Relaxed point defects in Al2GeMgP4 (I-4)

Each is one defect in a periodic cell, named by the atoms that it adds and removes. Nearby atoms may have rearranged, and its site needn't be the most stable one. Unless it was free, the lattice is the bulk crystal's, which may come from another functional.

Mg in place of one P atom (Al12Ge6Mg7P23, charge +3), loosely relaxed in r2SCAN:
48
Lattice="2.7644 -8.2931 -5.5619 2.7644 8.2931 -5.5619 8.2931 -2.7644 5.5619" pbc="T T T"
Al 5.564 -2.809 -8.336
Al 5.265 2.994 -7.894
P 6.831 -1.362 -6.972
P 4.341 -4.164 -6.806
P 4.175 1.327 -6.834
Al 8.317 -2.73 -5.632
Ge 10.953 -0.04 -5.551
Al 2.891 -2.703 -5.542
Ge 5.575 -0.022 -5.507
Al 8.338 2.736 -5.51
Ge 5.552 5.527 -5.462
Ge 5.755 -5.631 -5.401
Mg 3.164 -5.916 -5.346
P 7.075 -4.169 -4.195
P 9.608 -1.324 -4.21
P 6.974 1.307 -4.202
P 4.118 4.19 -4.206
P 12.359 -4.373 -4.146
P 4.176 -1.31 -4.146
Mg 5.488 -8.166 -2.865
Al 8.373 -5.509 -2.768
Mg 5.606 -2.783 -2.772
Mg 11.017 -2.778 -2.795
Al 2.834 0.04 -2.769
Al 8.292 -0.007 -2.77
Mg 5.576 2.779 -2.781
P 7.007 -6.844 -1.365
P 9.619 1.334 -1.355
P 9.656 -9.721 -1.297
P 9.67 -4.226 -1.292
P 4.14 -4.133 -1.258
P 7.058 -1.391 -1.322
P 1.546 -1.328 -1.297
P 4.173 1.323 -1.333
P 7.031 4.207 -1.35
Al 10.686 4.969 -0.283
Ge 8.363 -2.787 0.01
Al 5.582 -0.068 -0.024
Al 11.026 -0.006 0.033
Ge 8.221 2.668 -0.024
P 9.818 -7.08 1.321
P 6.939 -4.082 1.356
P 9.749 -1.486 1.374
P 4.187 -1.407 1.383
P 6.849 1.398 1.353
Al 5.549 -2.794 2.737
Mg 8.38 0.048 2.712
Mg 8.353 -5.537 2.791

Mg in place of one P atom (Al12Ge6Mg7P23, charge +5), relaxed in r2SCAN:
48
Lattice="2.7644 -8.2931 -5.5619 2.7644 8.2931 -5.5619 8.2931 -2.7644 5.5619" pbc="T T T"
Al 5.576 -2.734 -8.438
Mg 8.453 -0.176 -8.115
Al 5.246 2.998 -7.821
P 4.321 -4.12 -6.873
P 6.759 -1.428 -6.885
P 4.161 1.314 -6.817
Ge 6.108 -5.192 -5.832
Mg 3.139 -5.876 -5.553
Al 8.359 -2.678 -5.592
Al 2.88 -2.652 -5.513
Ge 5.547 0 -5.469
Ge 10.986 -0.022 -5.526
Al 8.32 2.73 -5.452
Ge 5.548 5.5 -5.455
P 12.324 -4.331 -4.17
P 9.637 -1.288 -4.188
P 6.951 1.293 -4.156
P 4.108 4.174 -4.201
P 7.095 -4.115 -4.136
P 4.154 -1.286 -4.118
Mg 11.003 -2.769 -2.777
Al 2.727 0.022 -2.814
Mg 5.553 2.77 -2.756
Al 8.373 -5.55 -2.747
Mg 5.54 -2.753 -2.737
Al 8.295 -0.007 -2.745
P 9.618 1.343 -1.352
P 9.621 -9.711 -1.34
P 7.017 -6.83 -1.305
P 9.657 -4.234 -1.3
P 7.048 -1.401 -1.327
P 1.536 -1.338 -1.27
P 7.009 4.209 -1.336
P 4.15 -4.157 -1.229
P 4.05 1.241 -1.249
Al 10.615 4.935 -0.363
Ge 8.333 -2.814 -0.003
Al 5.622 -0.094 0.02
Al 11.01 -0.009 0.026
Ge 8.221 2.678 -0.037
P 9.916 -7.129 1.322
P 9.711 -1.491 1.33
P 6.832 1.427 1.332
P 6.973 -4.124 1.377
P 4.21 -1.452 1.365
Mg 8.332 0.019 2.62
Al 5.549 -2.851 2.713
Mg 8.393 -5.585 2.785

Mg in place of one P atom (Al12Ge6Mg7P23, charge -1), loosely relaxed in r2SCAN:
48
Lattice="2.7644 -8.2931 -5.5619 2.7644 8.2931 -5.5619 8.2931 -2.7644 5.5619" pbc="T T T"
Al 5.512 -2.793 -8.312
Al 5.743 2.539 -8.021
P 6.843 -1.332 -7.008
P 4.333 -4.18 -6.795
P 4.157 1.364 -6.79
Al 8.361 -2.664 -5.662
Al 2.863 -2.792 -5.481
Ge 5.53 -0.054 -5.529
Al 2.746 2.758 -5.504
Ge 5.827 -5.669 -5.387
Mg 3.287 -5.989 -5.161
P 12.376 -4.355 -4.194
P 7.148 -4.108 -4.246
P 9.68 -1.293 -4.245
P 6.984 1.281 -4.242
P 4.093 4.233 -4.193
P 4.168 -1.351 -4.121
Mg 5.006 -7.789 -3.137
Al 8.336 -5.511 -2.776
Mg 5.583 -2.881 -2.751
Mg 11.059 -2.781 -2.784
Al 8.292 -0.044 -2.796
Mg 11.1 2.686 -2.797
Mg 5.594 2.783 -2.847
Al 2.805 -0.009 -2.72
P 6.904 -6.864 -1.465
P 1.436 -1.382 -1.365
P 4.244 1.305 -1.404
P 9.596 1.296 -1.352
P 7.023 4.201 -1.378
P 9.649 -9.771 -1.314
P 9.673 -4.254 -1.274
P 7.038 -1.42 -1.315
P 4.052 -4.131 -1.226
Ge 8.287 -8.265 -0.064
Al 5.545 -5.537 -0.035
Ge 8.346 -2.819 0.044
Al 5.544 -0.083 0.007
Ge 8.243 2.686 -0.017
Ge 2.759 -2.688 0.067
Al 10.999 5.292 0.075
P 9.883 -7.138 1.418
P 6.875 -4.084 1.372
P 9.74 -1.487 1.403
P 6.854 1.39 1.353
P 4.05 -1.281 1.454
Al 5.498 -2.688 2.744
Mg 8.337 0.008 2.788

Mg in place of one P atom (Al12Ge6Mg7P23, charge -3), loosely relaxed in r2SCAN:
48
Lattice="2.7644 -8.2931 -5.5619 2.7644 8.2931 -5.5619 8.2931 -2.7644 5.5619" pbc="T T T"
Al 5.507 -2.812 -8.282
Al 5.72 2.676 -8.054
P 6.855 -1.312 -7.035
P 4.296 -4.191 -6.8
P 4.177 1.397 -6.808
Al 8.391 -2.608 -5.674
Al 2.837 -2.806 -5.474
Ge 5.549 -0.031 -5.542
Al 2.755 2.739 -5.496
Al 2.892 7.93 -5.489
Ge 5.76 -5.646 -5.356
Ge 5.556 5.573 -5.448
Mg 3.187 -6.049 -5.14
P 7.141 -4.048 -4.316
P 9.706 -1.241 -4.272
P 12.427 -4.359 -4.188
P 6.99 1.289 -4.21
P 4.093 4.207 -4.162
P 4.188 -1.354 -4.147
Mg 4.895 -7.744 -3.245
Al 8.239 -5.464 -2.796
Mg 11.067 -2.748 -2.827
Al 8.305 -0.076 -2.801
Mg 11.112 2.621 -2.818
Mg 5.59 2.764 -2.799
Mg 5.585 -2.908 -2.74
Al 2.821 -0.043 -2.724
P 6.602 -6.638 -1.657
P 1.525 -1.516 -1.401
P 4.214 1.294 -1.372
P 7.044 4.201 -1.366
P 9.675 -4.264 -1.308
P 7.021 -1.416 -1.293
P 9.589 1.279 -1.334
P 9.806 -9.914 -1.215
P 4.086 -4.112 -1.151
Ge 8.283 -8.156 -0.272
Al 5.536 -5.496 -0.006
Ge 8.347 -2.845 0.04
Al 5.527 -0.083 0.043
Ge 8.249 2.678 0.027
P 9.902 -7.113 1.422
P 6.897 -4.108 1.398
P 9.738 -1.502 1.411
P 6.824 1.384 1.406
P 4.075 -1.286 1.523
Al 5.596 -2.687 2.806
Mg 8.292 -0.06 2.832

Mg in place of one P atom (Al12Ge6Mg7P23, charge +2, atomic moments summing to 0.4 μB), loosely relaxed in r2SCAN:
48
Lattice="2.7644 -8.2931 -5.5619 2.7644 8.2931 -5.5619 8.2931 -2.7644 5.5619" pbc="T T T"
Al 5.538 -2.79 -8.329
Al 5.283 2.877 -8.006
P 6.827 -1.326 -7
P 4.33 -4.155 -6.799
P 4.121 1.338 -6.812
Al 8.33 -2.678 -5.66
Ge 10.955 -0.009 -5.603
Al 8.314 2.741 -5.56
Al 2.871 -2.701 -5.539
Ge 5.547 -0.019 -5.525
Ge 5.526 5.53 -5.507
Ge 5.784 -5.604 -5.398
Mg 3.179 -5.918 -5.286
P 12.342 -4.367 -4.155
P 7.103 -4.109 -4.223
P 9.623 -1.293 -4.23
P 6.966 1.308 -4.229
P 4.098 4.212 -4.208
P 4.159 -1.304 -4.144
Mg 5.307 -8.044 -3.041
Al 8.346 -5.49 -2.786
Mg 5.589 -2.791 -2.775
Mg 11.003 -2.778 -2.801
Al 2.813 0.047 -2.756
Al 8.276 -0.006 -2.784
Mg 5.579 2.794 -2.813
P 6.953 -6.852 -1.437
P 4.184 1.346 -1.364
P 9.594 1.331 -1.358
P 7.018 4.22 -1.365
P 9.644 -9.717 -1.316
P 4.09 -4.165 -1.312
P 9.642 -4.22 -1.291
P 7.032 -1.38 -1.324
P 1.5 -1.331 -1.322
Al 10.804 5.141 -0.094
Ge 8.335 -2.78 0.014
Al 5.555 -0.05 -0.025
Al 11.005 0.01 0.047
Ge 8.217 2.689 -0.034
P 9.772 -7.039 1.31
P 6.886 -4.069 1.336
P 6.837 1.417 1.344
P 9.722 -1.474 1.384
P 4.125 -1.384 1.364
Al 5.521 -2.753 2.733
Mg 8.353 0.062 2.732
Mg 8.3 -5.519 2.796

Mg in place of one P atom (Al12Ge6Mg7P23, charge +4, atomic moments summing to 0.4 μB), relaxed in r2SCAN:
48
Lattice="2.7644 -8.2931 -5.5619 2.7644 8.2931 -5.5619 8.2931 -2.7644 5.5619" pbc="T T T"
Al 5.571 -2.775 -8.39
Mg 8.364 -0.055 -8.24
Al 5.259 2.996 -7.868
P 4.312 -4.13 -6.861
P 6.788 -1.408 -6.917
P 4.169 1.322 -6.831
Ge 5.9 -5.407 -5.639
Al 8.34 -2.704 -5.609
Al 2.874 -2.678 -5.534
Ge 5.555 -0.01 -5.489
Ge 10.973 -0.034 -5.535
Al 8.322 2.736 -5.479
Ge 5.55 5.514 -5.463
Mg 3.186 -5.904 -5.416
P 12.343 -4.357 -4.157
P 7.079 -4.142 -4.169
P 9.623 -1.307 -4.193
P 6.96 1.296 -4.18
P 4.113 4.185 -4.209
P 4.16 -1.303 -4.14
Al 8.365 -5.531 -2.759
Mg 5.575 -2.762 -2.756
Mg 11.012 -2.777 -2.786
Al 2.781 0.028 -2.796
Al 8.291 -0.008 -2.754
Mg 5.578 2.794 -2.779
P 9.618 1.338 -1.354
P 9.647 -9.711 -1.309
P 7.014 -6.835 -1.326
P 9.654 -4.227 -1.301
P 7.051 -1.394 -1.319
P 1.542 -1.329 -1.283
P 4.147 1.284 -1.334
P 7.022 4.208 -1.336
P 4.145 -4.142 -1.249
Al 10.657 4.96 -0.313
Ge 8.343 -2.802 0.009
Al 5.602 -0.076 -0.001
Al 11.018 -0.008 0.027
Ge 8.222 2.671 -0.029
P 9.86 -7.098 1.32
P 6.841 1.413 1.346
P 6.95 -4.103 1.372
P 9.73 -1.488 1.351
P 4.204 -1.434 1.371
Al 5.554 -2.816 2.737
Mg 8.349 0.025 2.672
Mg 8.372 -5.558 2.791

Mg in place of one P atom (Al12Ge6Mg7P23, charge -2, atomic moments summing to 0.4 μB), loosely relaxed in r2SCAN:
48
Lattice="2.7644 -8.2931 -5.5619 2.7644 8.2931 -5.5619 8.2931 -2.7644 5.5619" pbc="T T T"
Al 5.512 -2.803 -8.295
Al 5.732 2.625 -8.043
P 6.851 -1.316 -7.028
P 4.311 -4.184 -6.801
P 4.176 1.384 -6.805
Al 8.375 -2.631 -5.668
Al 2.853 -2.797 -5.472
Ge 5.542 -0.041 -5.538
Al 2.757 2.746 -5.499
Ge 5.549 5.58 -5.468
Al 2.798 7.992 -5.486
Ge 5.786 -5.656 -5.366
Mg 3.221 -6.014 -5.17
P 7.137 -4.07 -4.287
P 9.693 -1.276 -4.252
P 12.401 -4.358 -4.188
P 6.99 1.287 -4.232
P 4.097 4.217 -4.172
P 4.177 -1.344 -4.136
Mg 4.927 -7.761 -3.22
Al 8.271 -5.483 -2.792
Mg 11.061 -2.769 -2.799
Al 8.3 -0.063 -2.801
Mg 11.114 2.646 -2.798
Mg 5.596 2.768 -2.818
Mg 5.584 -2.882 -2.747
Al 2.815 -0.024 -2.716
P 6.722 -6.759 -1.596
P 1.487 -1.453 -1.375
P 4.228 1.301 -1.38
P 7.035 4.199 -1.367
P 9.725 -9.842 -1.265
P 9.666 -4.263 -1.289
P 7.035 -1.418 -1.299
P 9.591 1.282 -1.337
P 4.08 -4.119 -1.186
Ge 8.279 -8.2 -0.155
Al 5.544 -5.518 -0.031
Ge 8.351 -2.832 0.047
Al 5.534 -0.086 0.03
Ge 8.247 2.681 0.008
P 9.919 -7.118 1.441
P 6.895 -4.108 1.383
P 9.743 -1.492 1.411
P 6.833 1.393 1.379
P 4.068 -1.297 1.493
Al 5.554 -2.701 2.774
Mg 8.31 -0.024 2.805

Mg in place of one Ge atom (Al12Ge5Mg7P24, charge -2), relaxed in r2SCAN:
48
Lattice="2.7644 -8.2931 -5.5619 2.7644 8.2931 -5.5619 8.2931 -2.7644 5.5619" pbc="T T T"
Al 5.504 -0.006 -11.069
Al 5.593 -2.81 -8.337
Mg 8.278 -0.039 -8.331
Al 5.463 2.806 -8.348
P 6.912 -1.534 -6.969
P 4.153 1.515 -6.984
P 4.211 -4.118 -6.912
Ge 5.506 -5.546 -5.565
Al 8.289 -2.775 -5.605
Mg 5.534 0.002 -5.566
Ge 11.023 -0.012 -5.558
Al 2.8 2.758 -5.6
Ge 5.538 5.508 -5.55
Al 8.299 2.773 -5.516
P 4.087 -6.825 -4.183
P 6.935 -4.227 -4.229
P 12.482 -4.246 -4.161
P 3.993 -1.388 -4.164
P 9.607 -1.321 -4.227
P 7.053 1.393 -4.151
P 4.13 4.173 -4.221
Al 8.272 -5.527 -2.793
Mg 5.489 -2.754 -2.802
Mg 11.06 -2.718 -2.781
Al 2.723 -0.064 -2.79
Al 8.328 0.068 -2.791
Mg 5.579 2.752 -2.767
P 6.975 -6.867 -1.352
P 9.586 -4.172 -1.375
P 7.003 -1.32 -1.385
P 4.044 1.326 -1.366
P 9.59 -9.725 -1.329
P 4.08 -4.193 -1.337
P 1.425 -1.339 -1.283
P 9.628 1.352 -1.301
P 7.019 4.18 -1.311
Al 11.037 -5.515 0.004
Ge 8.305 -2.732 -0.019
Al 5.534 -0.001 -0.037
Ge 8.32 2.761 0.013
P 9.682 -6.965 1.291
P 6.905 -4.039 1.334
P 4.209 -1.445 1.331
P 9.721 -1.442 1.339
P 6.864 1.452 1.341
Mg 8.3 -5.524 2.785
Al 5.531 -2.772 2.777
Mg 8.286 -0.014 2.78

Mg in place of one Ge atom (Al12Ge5Mg7P24, charge -1, atomic moments summing to 0.5 μB), relaxed in r2SCAN:
48
Lattice="2.7644 -8.2931 -5.5619 2.7644 8.2931 -5.5619 8.2931 -2.7644 5.5619" pbc="T T T"
Al 5.509 -0.005 -11.071
Al 5.588 -2.825 -8.331
Mg 8.285 -0.011 -8.349
P 6.934 -1.532 -6.992
P 4.131 1.54 -7.016
P 4.212 -4.12 -6.912
Ge 5.508 -5.543 -5.569
Al 8.282 -2.793 -5.595
Mg 5.5 -0.004 -5.587
Ge 11.037 0.005 -5.566
Al 2.792 2.757 -5.581
Ge 5.539 5.509 -5.549
P 4.085 -6.815 -4.192
P 6.929 -4.225 -4.228
P 12.487 -4.247 -4.163
P 3.986 -1.383 -4.174
P 9.585 -1.284 -4.243
P 7.093 1.347 -4.193
P 4.151 4.157 -4.215
Al 2.707 -5.467 -2.804
Al 8.275 -5.522 -2.795
Mg 5.487 -2.746 -2.8
Mg 11.046 -2.734 -2.787
Al 2.716 -0.069 -2.779
Mg 5.576 2.707 -2.759
Al 8.296 5.524 -2.779
Al 8.335 0.065 -2.726
P 6.979 -6.862 -1.358
P 9.581 -4.167 -1.377
P 6.995 -1.325 -1.368
P 4.039 1.313 -1.36
P 9.584 -9.729 -1.32
P 4.078 -4.191 -1.335
P 1.424 -1.345 -1.276
P 9.639 1.37 -1.285
P 7.022 4.156 -1.326
Al 5.56 -5.496 0.03
Al 11.033 -5.513 -0.008
Ge 8.309 -2.733 -0.013
Al 5.528 -0.001 -0.024
Ge 8.316 2.756 0.033
P 9.68 -6.951 1.287
P 6.908 -4.033 1.342
P 4.205 -1.454 1.336
P 9.721 -1.444 1.344
P 6.861 1.449 1.348
Mg 8.304 -5.518 2.787
Mg 8.282 -0.019 2.789

Al in place of one P atom (Al13Ge6Mg6P23, charge -2), loosely relaxed in r2SCAN:
48
Lattice="2.7644 -8.2931 -5.5619 2.7644 8.2931 -5.5619 8.2931 -2.7644 5.5619" pbc="T T T"
Al 5.502 -2.709 -8.369
Mg 8.375 -0.075 -8.284
Al 5.459 2.822 -8.272
P 4.254 -4.048 -6.934
P 6.836 -1.43 -6.885
P 4.168 1.446 -6.837
Al 2.796 -2.757 -5.573
Al 8.328 -2.737 -5.56
Ge 5.534 0.014 -5.563
Ge 5.542 -5.546 -5.527
P 12.445 -4.233 -4.28
P 7.02 -4.184 -4.249
P 4.124 -1.297 -4.21
P 9.677 -1.279 -4.234
P 6.973 1.318 -4.234
P 4.095 4.259 -4.209
Al 4.094 -6.855 -4.131
Al 8.276 -5.526 -2.806
Mg 5.525 -2.825 -2.806
Mg 11.091 -2.75 -2.801
Al 2.771 -0.002 -2.774
Al 8.296 -0.02 -2.802
Mg 5.533 2.777 -2.817
Mg 11.013 2.753 -2.792
P 9.594 -9.74 -1.376
P 7.012 -6.888 -1.357
P 9.614 -4.186 -1.363
P 1.458 -1.391 -1.403
P 6.978 -1.361 -1.364
P 4.104 1.355 -1.39
P 6.99 4.186 -1.361
P 4.039 -4.175 -1.315
P 9.576 1.322 -1.335
Al 5.528 -5.546 -0.065
Ge 8.371 -8.262 -0.004
Ge 8.295 -2.78 -0.013
Ge 2.775 -2.734 -0.003
Al 5.509 0 -0.029
Ge 8.256 2.735 0.008
Al 11.059 5.474 -0.045
Al 11.025 0 0.056
P 6.855 -4.091 1.314
P 4.218 -1.464 1.341
P 6.85 1.421 1.346
P 9.712 -6.91 1.363
P 9.679 -1.466 1.38
Al 5.532 -2.769 2.75
Mg 8.3 0.02 2.833

Al in place of one P atom (Al13Ge6Mg6P23, charge -1, atomic moments summing to 0.3 μB), relaxed in r2SCAN:
48
Lattice="2.7644 -8.2931 -5.5619 2.7644 8.2931 -5.5619 8.2931 -2.7644 5.5619" pbc="T T T"
Al 5.503 -2.71 -8.387
Mg 8.339 0.005 -8.214
Al 5.533 2.758 -8.157
P 4.266 -4.058 -6.945
P 6.815 -1.417 -6.893
P 4.164 1.417 -6.819
Ge 5.592 -5.502 -5.583
Al 2.807 -2.779 -5.563
Al 8.328 -2.734 -5.576
Ge 5.516 -0.009 -5.536
Al 4.034 -6.817 -4.277
P 12.426 -4.24 -4.287
P 7.025 -4.174 -4.249
P 4.119 -1.323 -4.188
P 9.664 -1.285 -4.231
P 6.967 1.302 -4.227
P 4.091 4.258 -4.215
Al 8.313 -5.505 -2.807
Mg 5.538 -2.822 -2.792
Mg 11.085 -2.755 -2.802
Al 2.766 -0.005 -2.776
Al 8.289 -0.022 -2.79
Mg 11.059 2.693 -2.831
Mg 5.534 2.778 -2.832
P 9.562 -9.719 -1.409
P 1.446 -1.407 -1.424
P 4.117 1.349 -1.405
P 6.978 4.191 -1.376
P 7.04 -6.829 -1.316
P 9.633 -4.188 -1.338
P 4.063 -4.146 -1.271
P 6.987 -1.37 -1.347
P 9.579 1.324 -1.347
Al 10.992 5.436 -0.113
Ge 8.347 -8.289 -0.003
Al 5.538 -5.52 0.001
Ge 8.305 -2.777 0.003
Ge 2.749 -2.717 0.011
Al 5.514 -0.001 -0.029
Al 11.02 0.008 0.049
Ge 8.248 2.738 -0.017
P 6.855 1.427 1.334
P 9.79 -7.029 1.355
P 6.877 -4.075 1.355
P 9.691 -1.46 1.378
P 4.156 -1.407 1.353
Al 5.494 -2.75 2.736
Mg 8.302 0.023 2.812

Ge in place of one Mg atom (Al12Ge7Mg5P24, charge +2), loosely relaxed in r2SCAN:
48
Lattice="2.7644 -8.2931 -5.5619 2.7644 8.2931 -5.5619 8.2931 -2.7644 5.5619" pbc="T T T"
Al 5.491 -2.748 -8.29
P 4.195 -4.127 -6.92
P 6.808 -1.364 -6.898
P 4.22 1.432 -6.919
Ge 5.524 -5.485 -5.574
Al 8.232 -2.736 -5.573
Ge 5.455 0.008 -5.55
Ge 11.042 0.004 -5.555
Al 2.767 2.713 -5.542
P 4.128 -6.833 -4.249
P 6.949 -4.215 -4.236
P 12.485 -4.239 -4.245
P 4.101 -1.34 -4.22
P 9.597 -1.293 -4.236
P 6.901 1.37 -4.127
P 4.167 4.178 -4.119
Mg 5.527 -8.269 -2.786
Al 2.776 -5.524 -2.807
Al 8.266 -5.527 -2.777
Mg 5.542 -2.766 -2.781
Mg 11.045 -2.766 -2.804
Al 2.769 -0.024 -2.832
Ge 5.537 2.767 -2.781
Al 8.314 -0.01 -2.722
P 9.596 -4.193 -1.362
P 4.131 1.4 -1.438
P 6.927 4.134 -1.423
P 9.542 -9.762 -1.32
P 6.966 -6.869 -1.32
P 4.087 -4.198 -1.343
P 7.002 -1.359 -1.336
P 1.506 -1.338 -1.311
P 9.644 1.344 -1.318
Al 5.554 -5.482 0.013
Al 11.033 -5.541 -0.017
Ge 2.834 -2.768 0
Ge 8.311 -2.784 -0.008
Al 0.008 -0.001 -0.009
Al 5.585 0.001 -0.016
Ge 8.297 2.707 0.012
P 9.707 -6.991 1.341
P 4.191 -1.417 1.327
P 6.898 -4.069 1.362
P 9.701 -1.47 1.357
P 6.861 1.449 1.359
Al 5.527 -2.753 2.717
Mg 8.332 -5.515 2.792
Mg 8.253 -0.05 2.796

Ge in place of one Mg atom (Al12Ge7Mg5P24, charge +1, atomic moments summing to 0.4 μB), loosely relaxed in r2SCAN:
48
Lattice="2.7644 -8.2931 -5.5619 2.7644 8.2931 -5.5619 8.2931 -2.7644 5.5619" pbc="T T T"
Al 5.499 -2.749 -8.321
P 4.206 -4.116 -6.92
P 6.81 -1.392 -6.902
P 4.22 1.432 -6.907
Ge 5.526 -5.497 -5.572
Al 8.235 -2.756 -5.585
Ge 11.041 0.001 -5.558
Ge 5.489 0.015 -5.549
Al 2.779 2.725 -5.543
P 12.469 -4.238 -4.254
P 4.112 -6.836 -4.238
P 6.946 -4.219 -4.226
P 4.101 -1.325 -4.216
P 9.604 -1.316 -4.242
P 6.943 1.361 -4.135
P 4.156 4.202 -4.148
Mg 5.518 -8.279 -2.78
Al 2.765 -5.527 -2.797
Al 8.274 -5.532 -2.778
Mg 5.532 -2.767 -2.78
Mg 11.053 -2.766 -2.807
Al 2.77 -0.013 -2.816
Ge 5.543 2.771 -2.769
Al 8.322 -0.016 -2.739
P 9.6 -4.19 -1.36
P 4.116 1.375 -1.397
P 6.944 4.183 -1.395
P 9.559 -9.741 -1.332
P 6.966 -6.869 -1.325
P 4.076 -4.197 -1.336
P 7.001 -1.357 -1.343
P 1.487 -1.331 -1.32
P 9.651 1.316 -1.324
Al 5.545 -5.493 0.016
Al 11.042 -5.536 -0.012
Ge 2.811 -2.757 0.001
Ge 8.31 -2.779 -0.003
Al 5.575 -0.001 -0.012
Ge 8.28 2.699 -0.018
Al 11.052 5.526 -0.005
P 9.708 -6.986 1.341
P 4.188 -1.418 1.331
P 6.888 -4.068 1.361
P 9.712 -1.465 1.352
P 6.854 1.441 1.362
Al 5.523 -2.748 2.729
Mg 8.319 -5.523 2.795
Mg 8.268 -0.034 2.79

Ge in place of one Al atom (Al11Ge7Mg6P24, charge +1), loosely relaxed in r2SCAN:
48
Lattice="2.7644 -8.2931 -5.5619 2.7644 8.2931 -5.5619 8.2931 -2.7644 5.5619" pbc="T T T"
Al 5.524 -2.769 -8.35
Mg 8.32 -0.025 -8.318
P 4.228 -4.11 -6.898
P 6.833 -1.432 -6.909
P 4.226 1.429 -6.934
Ge 5.542 -5.503 -5.551
Al 8.297 -2.771 -5.565
Al 13.789 -2.776 -5.561
Al 2.799 -2.75 -5.566
Ge 5.559 0.001 -5.568
Ge 11.057 -0.042 -5.553
Al 8.309 2.742 -5.561
Ge 5.498 5.532 -5.558
P 4.107 -6.841 -4.187
P 6.958 -4.217 -4.201
P 12.47 -4.235 -4.218
P 4.113 -1.278 -4.223
P 9.627 -1.316 -4.204
P 6.943 1.321 -4.221
P 4.104 4.21 -4.218
Ge 2.761 -5.526 -2.793
Al 8.301 -5.539 -2.78
Mg 11.043 -2.792 -2.796
Mg 5.538 -2.741 -2.808
Al 2.757 0.019 -2.788
Al 8.281 0.001 -2.789
Mg 5.518 2.76 -2.765
Mg 11.036 2.785 -2.759
Al 8.282 5.517 -2.789
P 9.599 -9.72 -1.35
P 4.064 -4.188 -1.369
P 9.583 1.345 -1.354
P 7.014 -6.885 -1.325
P 9.6 -4.2 -1.329
P 1.456 -1.323 -1.339
P 6.985 -1.344 -1.346
P 4.05 1.342 -1.324
P 6.987 4.182 -1.342
Ge 8.293 -2.763 -0.008
Al 5.531 0.001 -0.002
Al 11.04 0.027 -0.008
Ge 8.281 2.755 -0.002
P 6.869 -4.069 1.331
P 4.184 -1.467 1.326
P 9.716 -1.451 1.327
P 9.718 -6.977 1.365
P 6.872 1.45 1.351
Mg 8.301 -0.001 2.776

Al in place of one Mg atom (Al33Ge16Mg15P64, charge +1), relaxed in r2SCAN:
128
Lattice="11.0575 11.0575 0 -11.0575 11.0575 0 0 11.0575 11.1238" pbc="T T T"
Ge 2.761 2.759 0
Al 0 5.524 0
Al 5.518 5.54 0.006
Ge 2.773 8.282 0.005
Ge 8.285 8.299 0.005
Al 5.536 11.052 0.007
P -1.348 4.072 1.348
P -4.191 6.984 1.343
P 1.34 6.981 1.344
P -6.873 9.598 1.341
P -1.348 9.604 1.34
P 4.18 9.603 1.348
P -9.715 12.51 1.348
P -4.166 12.511 1.329
P 1.331 12.509 1.346
P 6.869 12.52 1.345
P -6.875 15.124 1.343
P -1.341 15.134 1.346
P 4.157 15.128 1.329
P -4.187 18.043 1.348
P 1.34 18.034 1.336
P -1.346 20.662 1.345
Al 0.002 2.766 2.772
Mg -2.765 5.533 2.777
Mg 2.773 5.538 2.776
Al -5.529 8.293 2.78
Al 0.006 8.288 2.785
Al 5.53 8.298 2.781
Mg -8.289 11.064 2.777
Mg -2.762 11.061 2.786
Mg 2.766 11.063 2.787
Mg 8.29 11.067 2.778
Al -5.523 13.828 2.777
Al 0 13.826 2.79
Al 5.527 13.824 2.779
Mg -2.764 16.6 2.786
Mg 2.764 16.597 2.785
Al -0.003 19.358 2.783
P -1.303 6.926 4.237
P -4.219 9.633 4.217
P 1.307 9.639 4.216
P -6.84 12.479 4.226
P -1.307 12.479 4.215
P 4.224 12.482 4.219
P -9.74 15.16 4.211
P -4.212 15.164 4.214
P 1.314 15.168 4.212
P 6.851 15.167 4.224
P -6.831 18.008 4.217
P -1.299 18.008 4.221
P 4.227 18.01 4.222
P -4.214 20.697 4.213
P 1.31 20.718 4.23
P -1.307 23.545 4.22
Al -2.761 8.293 5.566
Al 2.773 8.304 5.556
Ge 5.522 11.046 5.557
Ge -5.526 11.056 5.563
Ge 0 11.059 5.562
Al -8.284 13.848 5.568
Al -2.761 13.822 5.564
Al 2.761 13.823 5.563
Ge -11.025 16.573 5.57
Ge -5.518 16.59 5.556
Ge 0.001 16.577 5.562
Ge 5.527 16.577 5.564
Al -2.773 19.342 5.558
Al 2.758 19.351 5.565
Ge -0.031 22.119 5.572
Al -2.774 24.856 5.571
P -1.426 9.754 6.903
P -4.109 12.362 6.905
P 1.415 12.367 6.906
P -6.937 15.278 6.909
P -1.421 15.276 6.906
P 4.102 15.279 6.908
P -9.64 17.906 6.906
P -4.111 17.893 6.916
P 1.419 17.888 6.904
P 6.97 17.867 6.907
P -6.952 20.807 6.916
P -1.423 20.795 6.909
P 4.082 20.83 6.905
P -4.127 23.422 6.909
P 1.372 23.476 6.976
P -1.377 26.283 6.977
Mg -0.001 8.317 8.34
Al -2.759 11.064 8.344
Al 2.761 11.064 8.341
Mg -5.51 13.832 8.344
Mg 0.002 13.83 8.343
Mg 5.514 13.827 8.345
Al -8.295 16.586 8.31
Al -2.758 16.584 8.342
Al 2.761 16.584 8.344
Mg 0.004 19.341 8.342
Mg 5.53 19.358 8.329
Al -2.76 22.121 8.31
Al 0.001 24.886 8.34
Mg -5.528 19.357 8.356
Al 2.766 22.122 8.376
Al -2.76 27.643 8.378
P -1.397 23.509 9.709
P 1.404 26.254 9.71
P -1.45 12.404 9.776
P -4.063 15.246 9.784
P 1.459 15.241 9.782
P -7.006 17.907 9.778
P -1.453 17.927 9.777
P 4.076 17.932 9.767
P -9.596 20.775 9.78
P -4.042 20.794 9.781
P 1.462 20.759 9.778
P 6.988 20.774 9.773
P -6.986 23.457 9.779
P 4.09 23.462 9.776
P -4.082 26.302 9.782
P -1.453 29.006 9.776
Al -0.001 11.062 11.122
Ge -2.759 13.817 11.122
Ge -2.761 19.34 11.123
Al -5.53 22.118 11.119
Al 0.023 22.103 11.119
Ge 2.755 24.844 11.115
Ge -2.758 24.908 11.118
Al 5.527 27.638 11.121
Al -0.027 27.654 11.117
Ge 2.76 30.407 11.121
